Relaxed structures: P-4m2 Ga2AsP(112) [zincblende (110)] on I41/amd TiO2(112)

2 cells of Ga2AsP(112) on 3 of TiO2(112), with [1-10] along [11-1]; the film is strained by +2.4% and −1.3% in the plane and +0.2% along its normal. The learned potential PET-MAD placed the film on the substrate, for up to three pairs of terminations. DFT then relaxed up to 6 Å on each side of the interface, with the rest of the substrate held and the rest of the film rigid, and the same atoms of each slab alone.

The interface (24 As, 48 Ga, 96 O, 24 P and 48 Ti atoms), relaxed in r2SCAN+rVV10:
240
Lattice="0 5.4594 0 -16.0597 0 0 0 0 56" pbc="T T F"
O -10.784 2.22 7.129
O -5.431 2.22 7.129
O -0.078 2.22 7.129
O -11.97 4.95 7.13
O -6.616 4.95 7.13
O -1.263 4.95 7.13
Ti -11.832 1.005 8.116
Ti -6.478 1.005 8.116
Ti -1.125 1.005 8.116
Ti -10.923 3.733 8.115
Ti -5.57 3.733 8.115
Ti -0.217 3.733 8.115
O -15.993 0.151 9.109
O -10.64 0.151 9.109
O -5.287 0.151 9.109
O -12.113 2.88 9.11
O -6.76 2.88 9.11
O -1.406 2.88 9.11
O -13.38 0.786 9.371
O -8.027 0.786 9.371
O -2.674 0.786 9.371
O -14.726 3.515 9.372
O -9.373 3.515 9.372
O -4.019 3.515 9.372
Ti -13.465 2.453 10.398
Ti -8.112 2.453 10.398
Ti -2.759 2.453 10.398
Ti -14.641 5.182 10.395
Ti -9.287 5.182 10.395
Ti -3.934 5.182 10.395
O -14.734 1.464 11.363
O -9.381 1.464 11.363
O -4.028 1.464 11.363
O -13.372 4.193 11.365
O -8.019 4.193 11.365
O -2.665 4.193 11.365
O -12.069 2.121 11.748
O -6.716 2.121 11.748
O -1.363 2.121 11.748
O -16.037 4.851 11.747
O -10.683 4.851 11.747
O -5.33 4.851 11.747
Ti -10.707 1.102 12.71
Ti -5.353 1.102 12.71
Ti 0 1.102 12.71
Ti -12.045 3.832 12.71
Ti -6.692 3.832 12.71
Ti -1.338 3.832 12.71
O -12.045 0.102 13.682
O -6.692 0.102 13.682
O -1.338 0.102 13.682
O -10.707 2.831 13.682
O -5.353 2.831 13.682
O 0 2.831 13.682
O -14.721 0.79 14.07
O -9.368 0.79 14.07
O -4.015 0.79 14.07
O -13.383 3.52 14.07
O -8.03 3.52 14.07
O -2.677 3.52 14.07
Ti -14.721 2.519 15.042
Ti -9.368 2.519 15.042
Ti -4.015 2.519 15.042
Ti -13.383 5.249 15.042
Ti -8.03 5.249 15.042
Ti -2.677 5.249 15.042
O -13.383 1.519 16.015
O -8.03 1.519 16.015
O -2.677 1.519 16.015
O -14.721 4.249 16.015
O -9.368 4.249 16.015
O -4.015 4.249 16.015
O -10.707 2.208 16.402
O -5.353 2.208 16.402
O 0 2.208 16.402
O -12.045 4.937 16.402
O -6.692 4.937 16.402
O -1.338 4.937 16.402
Ti -12.045 1.207 17.375
Ti -6.692 1.207 17.375
Ti -1.338 1.207 17.375
Ti -10.707 3.937 17.375
Ti -5.353 3.937 17.375
Ti 0 3.937 17.375
O -10.707 0.207 18.348
O -5.353 0.207 18.348
O 0 0.207 18.348
O -12.045 2.937 18.348
O -6.692 2.937 18.348
O -1.338 2.937 18.348
O -13.383 0.895 18.735
O -8.03 0.895 18.735
O -2.677 0.895 18.735
O -14.721 3.625 18.735
O -9.368 3.625 18.735
O -4.015 3.625 18.735
Ti -13.383 2.625 19.708
Ti -8.03 2.625 19.708
Ti -2.677 2.625 19.708
Ti -14.721 5.354 19.708
Ti -9.368 5.354 19.708
Ti -4.015 5.354 19.708
O -9.441 1.634 20.609
O -13.34 4.368 20.649
O -14.773 1.631 20.654
O -4.032 1.61 20.715
O -2.672 4.349 20.728
O -8.021 4.343 20.754
O -12.067 2.245 21.036
O -1.36 2.285 21.112
O -16.043 4.973 21.114
O -10.669 4.966 21.073
O -6.718 2.284 21.167
O -5.341 5.011 21.157
Ti -16.056 1.272 22.012
Ti -10.747 1.25 21.968
Ti -12.033 4.018 21.962
Ti -1.331 4.005 22.028
Ti -5.428 1.298 22.071
Ti -6.679 4.084 22.115
O -11.93 0.169 23.103
O -9.189 1.107 23.119
O -10.934 2.855 23.066
O -6.643 0.245 23.195
O -1.236 0.243 23.151
O -14.595 0.901 23.21
O -0.115 2.895 23.163
O -5.389 2.976 23.227
O -13.433 3.642 23.192
O -3.942 0.997 23.445
O -2.711 3.746 23.465
O -7.995 3.683 23.551
Ti -14.608 2.759 24.212
Ti -9.494 2.838 24.218
Ti -2.655 0.082 24.32
Ti -13.467 5.413 24.287
Ti -8.437 5.442 24.323
Ti -3.906 2.742 24.373
O -9.905 4.514 24.831
O -14.564 4.252 25.225
O -13.781 1.544 25.418
O -2.711 1.631 25.484
O -9.248 1.656 25.577
O -3.817 4.384 25.688
As -0.292 5.148 26.849
P -12.077 5.114 26.887
As -8.013 4.881 26.978
Ga -10.028 0.853 27.15
Ga -14.13 0.848 27.191
P -4.049 5.107 27.162
Ga -2.145 1.088 27.306
Ga -6.117 0.707 27.405
Ga -12.088 3.781 28.81
As -14.201 2.52 28.943
Ga -0.172 3.937 28.935
P -10.132 2.386 28.968
As -6.103 2.382 29.08
P -2.098 2.523 29.103
Ga -8.17 3.675 29.077
Ga -4.089 3.706 29.067
Ga -10.146 1.034 30.916
Ga -2.037 1.044 30.948
Ga -14.175 1.113 30.947
As -12.169 5.131 30.895
P -8.149 5.141 30.95
As -4.115 5.192 30.971
P -0.075 5.184 30.958
Ga -6.181 1.001 31.067
P -14.153 2.441 32.921
As -10.145 2.437 32.914
P -6.123 2.441 32.921
As -2.115 2.437 32.914
Ga -8.104 3.782 32.881
Ga -0.074 3.782 32.881
Ga -12.181 3.797 32.954
Ga -4.151 3.797 32.954
Ga -14.137 1.052 34.846
Ga -6.107 1.052 34.846
Ga -10.183 1.068 34.919
Ga -2.153 1.068 34.919
P -12.156 5.171 34.886
As -8.148 5.167 34.879
P -4.126 5.171 34.886
As -0.118 5.167 34.879
As -14.18 2.437 36.844
As -6.151 2.437 36.844
Ga -12.14 3.782 36.811
Ga -4.11 3.782 36.811
P -10.159 2.441 36.851
P -2.129 2.441 36.851
Ga -8.186 3.797 36.884
Ga -0.156 3.797 36.884
Ga -14.219 1.068 38.849
Ga -10.143 1.052 38.776
Ga -6.189 1.068 38.849
Ga -2.113 1.052 38.776
As -12.183 5.167 38.809
P -8.162 5.171 38.816
As -4.153 5.167 38.809
P -0.132 5.171 38.816
Ga -8.145 3.782 40.741
Ga -0.116 3.782 40.741
P -14.194 2.441 40.782
As -10.186 2.437 40.774
P -6.165 2.441 40.782
As -2.156 2.437 40.774
Ga -12.222 3.797 40.814
Ga -4.192 3.797 40.814
Ga -14.178 1.052 42.706
Ga -6.148 1.052 42.706
P -12.197 5.171 42.747
As -8.189 5.167 42.739
P -4.167 5.171 42.747
As -0.159 5.167 42.739
Ga -10.224 1.068 42.779
Ga -2.195 1.068 42.779
As -14.202 2.409 44.713
P -10.196 2.421 44.727
As -6.172 2.409 44.713
P -2.166 2.421 44.727
Ga -12.168 3.783 44.665
Ga -8.216 3.763 44.711
Ga -4.138 3.783 44.665
Ga -0.186 3.763 44.711
P -8.194 5.166 46.638
P -0.165 5.166 46.638
Ga -10.147 1.079 46.724
Ga -2.117 1.079 46.724
As -12.193 5.173 46.675
As -4.163 5.173 46.675
Ga -14.252 1.044 46.757
Ga -6.222 1.044 46.757
Ga -12.236 3.349 48.244
Ga -4.207 3.349 48.244
Ga -8.176 3.432 48.209
Ga -0.146 3.432 48.209
P -14.251 2.276 48.786
P -6.221 2.276 48.786
As -10.172 2.238 48.906
As -2.142 2.238 48.906

The strained slab of P-4m2 Ga2AsP(112) [zincblende (110)] alone (24 As, 48 Ga and 24 P atoms), relaxed in r2SCAN+rVV10:
96
Lattice="0 5.4594 0 -16.0597 0 0 0 0 35.84" pbc="T T F"
As -8.199 4.965 6.843
As -0.17 4.966 6.844
P -12.144 5.014 6.966
P -4.115 5.013 6.966
Ga -14.163 0.61 7.518
Ga -6.134 0.61 7.517
Ga -10.191 0.708 7.551
Ga -2.163 0.708 7.551
Ga -12.135 3.774 8.986
Ga -8.209 3.817 9.029
Ga -4.105 3.774 8.985
Ga -0.179 3.817 9.03
As -14.199 2.443 9.076
P -10.161 2.44 9.113
As -6.169 2.442 9.076
P -2.131 2.441 9.113
Ga -10.139 1.027 11.035
Ga -2.11 1.027 11.035
As -12.19 5.142 11.026
P -8.16 5.146 11.026
As -4.16 5.142 11.026
P -0.131 5.146 11.027
Ga -14.225 1.055 11.092
Ga -6.195 1.055 11.092
P -14.186 2.437 13.011
As -10.178 2.433 13.004
P -6.156 2.437 13.011
As -2.148 2.433 13.004
Ga -12.213 3.794 13.043
Ga -8.137 3.778 12.97
Ga -4.183 3.794 13.043
Ga -0.107 3.778 12.97
Ga -14.17 1.048 14.936
Ga -6.14 1.048 14.936
Ga -10.216 1.064 15.009
Ga -2.186 1.064 15.009
P -12.189 5.167 14.976
As -8.181 5.163 14.969
P -4.159 5.167 14.976
As -0.151 5.163 14.969
As -14.213 2.433 16.934
P -10.192 2.437 16.941
As -6.183 2.433 16.934
P -2.162 2.437 16.941
Ga -12.172 3.778 16.901
Ga -4.143 3.778 16.901
Ga -8.219 3.794 16.974
Ga -0.189 3.794 16.974
Ga -10.175 1.048 18.866
Ga -2.145 1.048 18.866
Ga -14.252 1.064 18.939
Ga -6.222 1.064 18.939
As -12.216 5.163 18.899
P -8.194 5.167 18.906
As -4.186 5.163 18.899
P -0.165 5.167 18.906
Ga -8.178 3.778 20.831
Ga -0.148 3.778 20.831
P -14.227 2.437 20.871
As -10.219 2.433 20.864
P -6.197 2.437 20.871
As -2.189 2.433 20.864
Ga -12.254 3.794 20.904
Ga -4.224 3.794 20.904
Ga -14.211 1.048 22.796
Ga -6.181 1.048 22.796
P -12.23 5.167 22.836
As -8.222 5.163 22.829
P -4.2 5.167 22.836
As -0.192 5.163 22.829
Ga -10.257 1.064 22.869
Ga -2.227 1.064 22.869
As -14.235 2.405 24.803
P -10.229 2.417 24.817
As -6.205 2.405 24.803
P -2.199 2.417 24.817
Ga -12.2 3.779 24.755
Ga -8.249 3.759 24.8
Ga -4.17 3.779 24.755
Ga -0.219 3.759 24.8
P -8.227 5.162 26.728
P -0.197 5.162 26.728
Ga -14.285 1.04 26.847
Ga -6.255 1.04 26.847
Ga -10.18 1.075 26.814
Ga -2.15 1.075 26.814
As -12.225 5.169 26.765
As -4.195 5.169 26.765
Ga -12.269 3.345 28.334
Ga -4.239 3.345 28.334
Ga -8.209 3.428 28.299
Ga -0.179 3.428 28.299
P -14.283 2.272 28.875
P -6.253 2.272 28.875
As -10.205 2.234 28.995
As -2.175 2.234 28.995
